Relaxed surfaces of AcCo2P2 (I4/mmm)

Miller indices refer to the conventional cell with roughly a = 3.8 Å, c = 11.4 Å. A slab's termination, or an adsorbate's site, needn't be the most stable one. Unless it was free, the lattice is the bulk crystal's, which may come from another functional.

A (001) slab (4 Ac, 8 Co and 8 P atoms), relaxed in RPBE:
20
Lattice="3.8488 0 0 0 7.6976 0 0 0 27.5033" pbc="T T F"
Ac 0 0 8.306
P 1.924 1.942 9.633
P 1.924 5.756 9.633
Co 1.924 0 10.839
Co 0 1.952 10.813
Co 1.924 3.849 10.828
Co 0 5.746 10.813
P 0 0 11.949
P 0 3.849 11.985
Ac 1.924 1.925 13.752
Ac 1.924 5.773 13.752
P 0 0 15.519
P 0 3.849 15.555
Co 1.924 0 16.675
Co 0 1.897 16.691
Co 1.924 3.849 16.665
Co 0 5.801 16.691
P 1.924 1.907 17.871
P 1.924 5.791 17.871
Ac 0 3.849 19.198

A (001) slab with C added as an adsorbate (8 Ac, 1 C, 16 Co and 16 P atoms, net moment 0.2 μB), relaxed in RPBE with the first 26 atoms held:
41
Lattice="7.6976 0 0 0 7.6976 0 0 0 27.5033" pbc="T T F"
Ac 0 0 7.056
Ac 3.849 0 7.056
P 1.924 1.942 8.383
P 5.773 1.942 8.383
P 1.924 5.756 8.383
P 5.773 5.756 8.383
Co 1.924 0 9.589
Co 5.773 0 9.589
Co 0 1.952 9.563
Co 3.849 1.952 9.563
Co 1.924 3.849 9.578
Co 5.773 3.849 9.578
Co 0 5.746 9.563
Co 3.849 5.746 9.563
P 0 0 10.699
P 3.849 0 10.699
P 0 3.849 10.735
P 3.849 3.849 10.735
Ac 1.924 1.925 12.502
Ac 5.773 1.925 12.502
Ac 1.924 5.773 12.502
Ac 5.773 5.773 12.502
P 0 0 14.269
P 3.849 0 14.269
P 0 3.849 14.305
P 3.849 3.849 14.305
Co 5.773 0 15.44
Co 3.865 1.91 15.43
Co 7.682 1.91 15.43
Co 1.924 3.829 15.387
Co 5.773 3.853 15.406
Co 3.854 5.784 15.429
Co 7.693 5.784 15.429
Co 1.924 7.68 15.411
P 1.924 1.894 16.571
P 5.773 1.914 16.627
P 1.924 5.762 16.598
P 5.773 5.825 16.66
Ac 3.828 3.872 18.05
Ac 0.021 3.872 18.051
C 5.773 5.394 18.333

A (001) slab with CH3 added as an adsorbate (8 Ac, 1 C, 16 Co, 3 H and 16 P atoms), relaxed in RPBE with the first 26 atoms held:
44
Lattice="7.6976 0 0 0 7.6976 0 0 0 27.5033" pbc="T T F"
Ac 0 0 7.056
Ac 3.849 0 7.056
P 1.924 1.942 8.383
P 5.773 1.942 8.383
P 1.924 5.756 8.383
P 5.773 5.756 8.383
Co 1.924 0 9.589
Co 5.773 0 9.589
Co 0 1.952 9.563
Co 3.849 1.952 9.563
Co 1.924 3.849 9.578
Co 5.773 3.849 9.578
Co 0 5.746 9.563
Co 3.849 5.746 9.563
P 0 0 10.699
P 3.849 0 10.699
P 0 3.849 10.735
P 3.849 3.849 10.735
Ac 1.924 1.925 12.502
Ac 5.773 1.925 12.502
Ac 1.924 5.773 12.502
Ac 5.773 5.773 12.502
P 0 0 14.269
P 3.849 0 14.269
P 0 3.849 14.305
P 3.849 3.849 14.305
Co 3.857 1.902 15.436
Co 7.689 1.902 15.436
Co 5.773 3.849 15.392
Co 1.924 3.85 15.4
Co 3.856 5.795 15.439
Co 7.69 5.795 15.439
Co 1.924 7.696 15.413
Co 5.773 7.697 15.452
P 1.924 1.91 16.583
P 5.773 1.945 16.629
P 1.924 5.788 16.591
P 5.773 5.751 16.632
Ac 0.088 3.848 18.043
Ac 3.761 3.848 18.043
C 1.923 3.786 20.27
H 1.918 2.739 20.641
H 1.063 4.27 20.786
H 2.786 4.263 20.789
